Relaxed crystal structures

Cu3V4S8 (Cm), relaxed in r2SCAN:
{"group": "Cm", "cell": {"a": 11.949, "b": 6.957, "c": 7.285, "beta": 123.44}, "sites": [["Cu", "2a", 0, 0, 0], ["Cu", "4b", 0.2442, 0.2418, -0.0059], ["V", "2a", 0.3619, 0, 0.5717], ["V", "2a", 0.835, 0, 0.566], ["V", "4b", 0.1077, 0.274, 0.56], ["S", "2a", 0.0905, 0, 0.783], ["S", "2a", 0.1192, 0, 0.362], ["S", "2a", 0.6034, 0, 0.32], ["S", "2a", 0.6008, 0, 0.8123], ["S", "4b", 0.3499, 0.25, 0.8064], ["S", "4b", 0.3648, 0.2517, 0.3548]]}

CuFeS2 (Pna21), relaxed in r2SCAN:
{"group": "Pna2_1", "cell": {"a": 6.373, "b": 7.369, "c": 6.148}, "sites": [["Fe", "4a", 0.0803, 0.1251, 0], ["Cu", "4a", 0.0845, 0.6243, 0.0034], ["S", "4a", 0.0807, 0.1241, 0.3664], ["S", "4a", 0.0882, 0.626, 0.3739]]}

CuFe3S5 (P21), relaxed in r2SCAN:
{"group": "P2_1", "cell": {"a": 6.387, "b": 6.114, "c": 9.74, "beta": 109.01}, "sites": [["Fe", "2a", 0.3306, -0.0106, 0.0007], ["Fe", "2a", 0.9288, 0, 0.2028], ["Fe", "2a", 0.5302, 0.0011, 0.4027], ["Cu", "2a", 0.1424, 0.0012, 0.602], ["S", "2a", 0.3327, 0.3538, -0.0031], ["S", "2a", 0.9164, 0.3602, 0.1979], ["S", "2a", 0.5314, 0.3628, 0.4052], ["S", "2a", 0.1357, 0.3745, 0.5983], ["S", "2a", 0.7383, 0.3698, 0.8017]]}

CuFe3S5 (P1), relaxed in r2SCAN:
{"group": "P1", "cell": {"a": 6.366, "b": 6.4, "c": 5.261, "alpha": 65.61, "beta": 65.62, "gamma": 79.74}, "sites": [["Cu", "1a", 0.2, 0.6, 0.6], ["Fe", "1a", 0.4021, 0.1918, 0.1878], ["Fe", "1a", 0.6034, 0.802, 0.7695], ["Fe", "1a", 0.8099, 0.4009, 0.3872], ["S", "1a", 0.1038, 0.2991, 0.0504], ["S", "1a", 0.3047, 0.9055, 0.6332], ["S", "1a", 0.5056, 0.4997, 0.2376], ["S", "1a", 0.7009, 0.0963, 0.8397], ["S", "1a", 0.9006, 0.6916, 0.4456]]}

CuFe3S5 (Cc), relaxed in r2SCAN:
{"group": "Cc", "cell": {"a": 18.547, "b": 6.363, "c": 9.602, "beta": 140.65}, "sites": [["Cu", "4a", 0.1, 0.3375, 0], ["Fe", "4a", 0.1962, 0.8388, 0.0009], ["Fe", "4a", 0.2983, 0.3197, 0.0069], ["Fe", "4a", 0.4005, 0.8309, -0.0019], ["S", "4a", 0.1475, 0.8393, 0.3734], ["S", "4a", 0.2486, 0.3442, 0.3785], ["S", "4a", 0.3467, 0.8292, 0.3772], ["S", "4a", 0.447, 0.3238, 0.3702], ["S", "4a", 0.5468, 0.8316, 0.3603]]}
